Relaxed structures: amorphous SiO2/HfO2 with an oxide layer of 75% Te and 25% Nb

Each slab has the added oxide between SiO2 below and HfO2 above. Learned potentials melted, quenched and relaxed it. DFT then relaxed only its middle, for up to 12 steps.

A slab (Hf24Nb2O113Si24Te6), relaxed in r2SCAN:
169
Lattice="10.5 0 0 0 10.5 0 0 0 30" pbc="T T F"
O 8.124 0.929 5.227
O 9.106 3.44 5.428
O 7.974 6.078 5.371
O 7.489 8.835 5.444
O 5.513 0.102 5.541
O 0.269 1.223 5.499
Si 9.298 1.867 5.866
Si 7.098 10.354 5.889
O 2.879 0.58 6.04
O 4.642 2.486 6.132
Si 8.251 4.642 6.15
Si 7.268 7.373 6.125
O 5.643 7.14 6.165
O 6.774 4.021 6.35
O 1.047 9.253 6.304
Si 1.318 0.357 6.42
Si 4.408 0.924 6.424
O 4.247 4.987 6.387
O 2.831 7.26 6.484
Si 5.257 3.793 6.819
Si 4.265 6.544 6.807
Si 1.547 7.996 7.21
O 7.22 0.104 7.501
O 9.171 1.807 7.486
O 9.016 5.047 7.539
O 0.276 7.023 7.493
O 8.074 7.434 7.558
O 4.71 0.629 8.014
O 1.049 0.831 7.957
Si 9.333 6.546 8.113
O 5.75 8.758 8.318
O 5.366 3.629 8.431
O 4.401 6.579 8.429
Si 10.263 1.562 8.638
O 2.059 8.61 8.618
Si 6.03 10.327 8.555
O 2.837 3.448 8.991
O 0.192 3.059 9.077
Si 5.166 7.675 9.33
Si 4.342 3.531 9.644
O 9.341 6.513 9.717
Si 1.524 3.313 9.923
O 9.818 0.706 9.973
O 6.404 0.094 10.096
Si 2.552 8.259 10.1
O 2.312 6.677 10.22
O 6.323 7.124 10.279
O 4.13 8.506 10.278
O 4.523 2.265 10.643
O 4.45 4.847 10.586
O 7.285 4.445 10.72
O 1.203 4.548 10.899
O 1.714 2.109 10.951
Te 8.819 5.229 11.196
O 1.846 8.958 11.384
Si 9.691 0.229 11.533
Si 1.837 5.866 11.508
Si 6.653 10.458 11.689
O 9.845 9.117 11.808
Si 6.601 7.297 11.861
O 8.157 0.505 12.005
Si 4.545 5.067 12.176
O 0.648 6.739 12.195
O 8.088 6.761 12.197
O 6.489 8.904 12.215
Si 4.514 2.066 12.257
Si 0.662 8.366 12.344
O 5.664 0.941 12.54
O 0.294 0.862 12.564
Si 1.558 1.934 12.56
O 3.043 5.621 12.569
O 5.531 6.289 12.628
O 3.119 1.511 12.891
O 4.815 3.595 12.864
O 1.148 3.152 13.512
O 9.071 4.274 13.527
O 0.944 8.533 13.957
Nb 10.347 4.135 14.717
O 1.375 5.652 14.862
Te 2.058 7.355 15.052
Te 7.678 10.455 15.237
O 5.901 9.677 15.438
Te 6.178 4.581 15.521
O 3.187 10.381 15.613
O 7.165 1.67 15.727
O 9.932 2.595 15.766
O 9.527 5.392 15.95
O 4.507 3.994 16.108
O 5.941 6.346 16.144
O 2.347 2.399 16.566
O 1.282 7.853 16.662
Te 4.623 10.381 16.75
O 8.735 10.405 16.789
Te 1.351 0.854 16.887
O 7.325 3.992 16.913
Hf 8.64 2.225 17.314
O 4.015 8.725 17.55
Nb 3.217 3.861 17.685
Hf 8.781 5.613 17.722
O 9.071 7.717 17.816
Hf 5.497 7.247 17.965
O 6.574 8.89 17.977
O 0.059 1.48 18.236
O 2.445 0.199 18.334
O 9.268 3.77 18.448
O 1.576 4.176 18.375
O 3.953 5.612 18.413
Hf 0.492 7.727 18.512
O 6.96 6.008 18.645
O 7.658 1.148 18.825
O 3.989 2.726 18.83
Hf 8.279 9.365 18.939
O 10.363 5.939 19.053
O 10.412 9.5 19.203
Hf 3.304 9.295 19.638
O 2.157 7.607 19.744
O 4.732 7.75 19.896
Hf 0.26 4.082 20.043
O 7.885 8.027 20.319
O 4.637 0.058 20.404
Hf 0.305 0.812 20.358
Hf 3.565 6.108 20.415
O 1.658 2.357 20.466
Hf 7.269 6.215 20.63
Hf 7.62 1.817 20.704
Hf 3.862 1.869 20.692
O 9.508 2.495 20.65
O 8.757 0.047 20.909
O 5.701 2.486 20.881
O 1.948 5.001 20.974
O 8.801 5.011 20.973
O 5.38 5.328 21.004
O 1.965 10.208 20.975
O 0.148 1.05 22.637
O 3.648 1.057 22.633
O 7.148 1.057 22.636
O 0.152 6.3 22.641
O 3.649 6.308 22.638
O 7.147 6.31 22.641
O 0.15 3.774 22.831
O 3.649 3.782 22.834
O 7.152 3.784 22.829
O 0.148 9.024 22.822
O 3.65 9.031 22.836
O 7.148 9.031 22.834
Hf 1.899 4.896 23.123
Hf 5.4 4.9 23.119
Hf 8.902 4.898 23.122
Hf 1.897 10.144 23.115
Hf 5.398 10.148 23.121
Hf 8.899 10.146 23.116
Hf 0.148 2.307 24.222
Hf 3.648 2.309 24.219
Hf 7.149 2.313 24.218
Hf 0.149 7.561 24.22
Hf 3.648 7.559 24.225
Hf 7.148 7.563 24.225
O 1.897 1.014 24.587
O 5.396 1.019 24.59
O 8.898 1.017 24.589
O 5.401 3.46 24.643
O 8.899 3.459 24.648
O 1.901 6.267 24.595
O 5.397 6.269 24.593
O 8.899 6.269 24.594
O 1.893 8.709 24.646
O 8.902 8.711 24.645
O 1.897 3.456 24.651
O 5.399 8.711 24.653

A slab (Hf24Nb2O113Si24Te6), relaxed in r2SCAN:
169
Lattice="10.5 0 0 0 10.5 0 0 0 30" pbc="T T F"
O 4.651 5.591 5.234
O 7.371 4.934 5.262
O 6.246 7.569 5.449
O 1.428 1.684 5.509
O 9.384 2.866 5.504
O 2.756 3.813 5.47
O 9.777 0.232 5.774
Si 6.162 5.963 5.751
O 4.251 1.66 5.936
Si 10.389 1.69 6.078
O 6.855 2.518 6.114
Si 8.045 3.649 6.09
Si 3.29 5.213 6.053
O 2.093 6.323 6.065
O 6.211 10.37 6.075
Si 2.782 2.344 6.158
O 8.3 8.687 6.222
O 0.492 8.458 6.412
Si 6.706 8.83 6.395
Si 5.757 1.38 6.549
Si 9.676 9.382 6.657
Si 1.117 7.121 7.104
O 6.214 5.723 7.357
O 8.59 4.231 7.53
O 3.717 4.89 7.583
O 10.267 6.33 7.59
O 10.495 1.789 7.709
O 2.528 2.356 7.777
O 6.161 8.542 7.892
O 5.701 1.542 8.162
O 9.468 9.701 8.228
O 0.676 4.146 8.394
Si 9.78 4.975 8.356
Si 5.046 5.304 8.388
O 2.06 7.514 8.375
Si 1.121 2.605 8.551
O 5.574 4.061 9.212
Si 6.004 2.537 9.429
O 4.453 6.404 9.36
Si 5.675 8.871 9.417
Si 3.237 7.442 9.468
O 4.046 8.839 9.454
O 7.592 2.661 9.825
O 9.128 4.908 9.882
Si 9.676 9.487 9.858
O 1.421 2.312 10.083
O 6.441 7.7 10.247
O 0.129 8.191 10.209
O 6.011 10.228 10.191
O 10.302 0.377 10.354
O 5.153 2.044 10.705
Si 8.481 3.649 10.762
O 2.485 7.053 10.825
O 8.444 9.288 10.907
Si 0.355 1.68 11.095
O 9.691 2.76 11.384
Si 1.167 7.763 11.404
Si 5.605 0.679 11.453
Te 7.643 7.444 11.661
O 7.685 4.21 12.057
O 1.693 9.119 12.075
O 6.94 0.96 12.306
O 6.181 6.302 12.309
O 4.403 0.097 12.376
O 1.101 1.265 12.439
O 0.528 6.629 12.402
Si 6.649 4.955 13.073
Si 1.164 10.262 13.086
O 7.28 8.549 13.158
Hf 8.222 10.301 13.238
O 2.797 4.649 13.322
O 10.159 9.867 13.426
O 5.366 4.097 13.495
O 3.609 2.179 13.695
Si 3.816 0.586 13.829
Te 1.048 5.306 13.751
Si 3.914 3.695 14.119
O 2.344 10.415 14.188
O 7.448 5.459 14.436
O 8.281 0.669 14.938
O 4.803 0.153 14.998
O 1.577 6.489 14.997
O 3.881 3.883 15.703
Te 6.316 6.196 15.887
O 0.045 4.435 16.714
O 10.455 9.816 16.694
Hf 8.719 0.549 16.822
O 2.81 1.535 16.774
O 7.516 7.289 16.816
O 6.586 4.702 16.904
Hf 4.776 0.089 16.962
O 6.837 10.21 16.993
O 0.005 1.753 17.173
Nb 1.423 0.311 17.318
Te 1.056 6.203 17.35
O 4.989 8.404 17.275
O 8.22 2.404 17.545
O 5.244 2.093 17.582
Hf 3.491 3.342 17.62
O 2.622 5.238 17.558
O 2.905 9.644 17.644
Nb 9.944 3.405 18.174
Hf 6.722 8.57 18.285
Hf 6.609 3.363 18.482
O 1.517 3.127 18.747
O 1.881 7.373 18.893
O 8.493 10.093 18.876
O 4.848 4.34 18.957
O 8.404 4.396 19.002
O 0.237 5.444 18.956
O 5.24 10.044 19.025
O 1.259 0.396 19.224
Hf 3.71 8.471 19.299
O 5.489 7.332 19.516
O 8.284 7.576 19.552
Te 9.939 8.641 19.601
O 3.515 1.921 19.813
O 9.827 2.159 19.885
O 6.711 2.027 20.092
Te 1.607 1.977 20.286
Hf 4.862 5.682 20.549
Hf 8.728 5.725 20.55
Hf 5.026 0.708 20.605
Hf 8.348 0.852 20.575
Hf 1.567 6.012 20.597
O 3.339 7.086 20.788
O 10.356 7.268 20.914
O 3.535 9.807 20.908
O 3.085 4.625 21.041
O 6.791 5.028 21
O 9.895 9.9 21.022
O 6.777 10.116 21.117
O 10.327 4.687 21.155
O 1.505 0.66 22.708
O 4.999 0.659 22.702
O 8.508 0.662 22.7
O 1.505 5.909 22.705
O 5.003 5.91 22.704
O 8.506 5.913 22.702
O 1.503 3.387 22.898
O 5 3.388 22.893
O 8.502 3.39 22.895
O 1.506 8.636 22.896
O 5.001 8.638 22.9
O 8.505 8.642 22.896
Hf 3.252 4.508 23.189
Hf 6.752 4.507 23.188
Hf 10.252 4.507 23.188
Hf 3.253 9.756 23.194
Hf 6.753 9.755 23.187
Hf 10.256 9.758 23.189
Hf 1.503 1.923 24.29
Hf 5.001 1.922 24.283
Hf 8.503 1.921 24.283
Hf 1.503 7.172 24.288
Hf 5.003 7.171 24.288
Hf 8.504 7.174 24.284
O 3.254 0.633 24.662
O 6.754 0.632 24.653
O 10.253 0.632 24.66
O 3.253 3.074 24.716
O 6.75 3.071 24.709
O 10.25 3.073 24.713
O 3.252 5.882 24.66
O 6.754 5.882 24.656
O 10.254 5.884 24.656
O 3.252 8.323 24.72
O 6.753 8.323 24.713
O 10.254 8.325 24.714

A slab (Hf24Nb2O113Si24Te6), relaxed in r2SCAN:
169
Lattice="10.5 0 0 0 10.5 0 0 0 30" pbc="T T F"
O 0.847 8.879 5.147
O 0.932 1.259 5.363
O 0.265 6.257 5.474
O 2.784 7.264 5.489
Si 1.23 7.497 5.917
Si 0.783 10.255 5.998
O 1.045 3.868 6.068
O 8.918 4.305 6.136
O 5.348 8.243 6.099
O 4.71 5.647 6.227
Si 4.135 7.156 6.346
Si 10.377 4.962 6.381
Si 1.398 2.364 6.492
O 9.794 10.191 6.595
O 8.168 1.87 6.718
O 2.973 2.084 6.793
O 4.761 0.127 6.884
O 6.418 3.913 6.914
O 2.071 10.156 7.017
Si 7.937 3.423 7.091
O 7.31 9.97 7.099
Si 5.804 9.42 7.168
Si 8.584 0.428 7.342
Si 3.33 0.616 7.423
Si 5.347 4.935 7.543
O 1.03 7.616 7.547
O 0.608 2.029 7.873
O 10.328 5.417 7.943
O 3.703 7.353 7.905
O 4.253 4.157 8.452
O 5.888 6.121 8.565
O 8.192 3.64 8.665
Si 0.256 6.779 8.712
O 5.713 8.797 8.671
O 9.165 0.664 8.863
O 3.46 0.611 9.03
Si 4.938 7.411 8.962
Si 10.453 1.62 9.275
O 9.325 7.41 9.255
Si 3.962 3.968 10.036
O 1.143 0.938 10.098
O 10.115 2.962 10.136
O 1.068 6.648 10.092
Si 8.695 3.747 10.178
Si 2.731 1.136 10.392
O 2.652 4.809 10.368
O 4.331 7.129 10.384
O 3.495 2.527 10.494
O 8.702 5.29 10.707
Si 8.68 6.941 10.681
O 5.256 4.339 10.951
O 7.178 7.54 10.956
O 7.816 2.825 11.207
Si 1.749 5.757 11.254
O 2.537 8.847 11.266
Si 3.649 7.781 11.676
O 9.576 7.565 11.923
O 2.839 0.661 11.95
O 0.67 4.985 12.161
O 2.728 6.574 12.296
Si 6.399 7.62 12.43
O 0.429 10.076 12.385
Si 5.461 4.621 12.53
O 4.933 8.366 12.467
Si 2.01 9.841 12.456
Si 7.839 2.82 12.826
O 6.031 6.09 12.75
Te 9.123 9.262 12.788
O 9.285 3.424 13.277
O 6.566 3.709 13.279
O 4.029 4.321 13.26
Si 0.057 4.39 13.515
O 7.373 8.338 13.469
O 7.628 1.447 13.669
O 2.482 9.254 13.892
O 1.258 3.483 14.214
O 10.12 5.601 14.507
O 9.779 8.973 14.482
Te 3.295 5.131 14.841
O 2.937 1.092 15.15
Te 1.146 1.687 15.087
O 4.893 6.039 15.211
Nb 7.231 1.56 15.603
O 5.417 1.464 15.799
Hf 2.907 9.425 15.833
O 9.274 0.996 15.859
O 4.023 3.792 15.967
O 4.833 8.954 16.049
O 7.372 3.287 16.122
O 7.78 5.942 16.223
Te 9.584 5.31 16.372
Hf 6.023 4.899 16.517
Te 9.486 9.697 16.508
O 0.894 10.055 16.491
O 1.594 2.481 16.731
O 1.388 5.078 16.816
O 2.517 7.656 16.768
Te 6.28 8.179 16.922
O 7.278 0.178 17.024
O 10.178 7 16.981
Hf 3.876 1.967 17.088
O 3.037 0.134 17.533
O 5.631 6.597 17.719
Nb 1.458 6.773 18.003
O 5.412 4.101 18.151
Hf 1.393 3.755 18.437
O 9.679 10.069 18.471
O 5.173 1.393 18.594
O 6.037 9.026 18.622
Hf 1.395 0.005 18.811
O 10.278 5.049 18.768
O 3.094 2.77 18.904
Hf 6.919 0.558 18.982
O 0.515 1.881 18.992
O 1.02 8.408 19.043
O 2.383 5.563 19.067
O 8.049 2.084 19.314
Hf 5.55 4.97 19.929
O 7.437 4.83 19.974
O 8.12 7.438 20.007
O 2.651 0.324 20.239
Hf 9.707 8.689 20.284
Hf 4.137 1.544 20.389
Hf 9.581 1.679 20.413
O 8.002 10.007 20.441
Hf 9.251 5.333 20.459
Hf 6.499 8.512 20.534
O 5.52 10.498 20.799
O 5.161 3.32 20.912
O 10.25 3.511 20.919
O 5.486 6.848 20.857
O 10.458 6.903 20.949
O 0.12 10.431 20.875
O 4.029 1.663 22.558
O 9.276 1.661 22.554
O 4.024 5.154 22.56
O 9.273 5.154 22.562
O 4.027 8.653 22.561
O 9.276 8.651 22.56
O 6.553 1.656 22.75
O 1.302 1.657 22.755
O 1.299 5.156 22.763
O 6.55 5.155 22.757
O 1.301 8.654 22.758
O 6.551 8.655 22.755
Hf 0.186 3.405 23.047
Hf 5.436 3.405 23.043
Hf 0.187 6.905 23.05
Hf 5.436 6.903 23.044
Hf 0.19 10.406 23.041
Hf 5.439 10.406 23.044
Hf 2.774 1.656 24.142
Hf 8.024 1.656 24.139
Hf 2.773 5.154 24.147
Hf 8.021 5.154 24.145
Hf 2.772 8.654 24.145
Hf 8.022 8.654 24.143
O 4.065 3.405 24.516
O 9.315 3.404 24.518
O 4.064 6.904 24.515
O 9.314 6.905 24.52
O 4.067 10.408 24.514
O 9.315 10.408 24.509
O 1.624 3.404 24.574
O 6.874 3.404 24.568
O 1.624 6.907 24.578
O 6.873 6.906 24.57
O 1.627 10.406 24.568
O 6.876 10.407 24.568
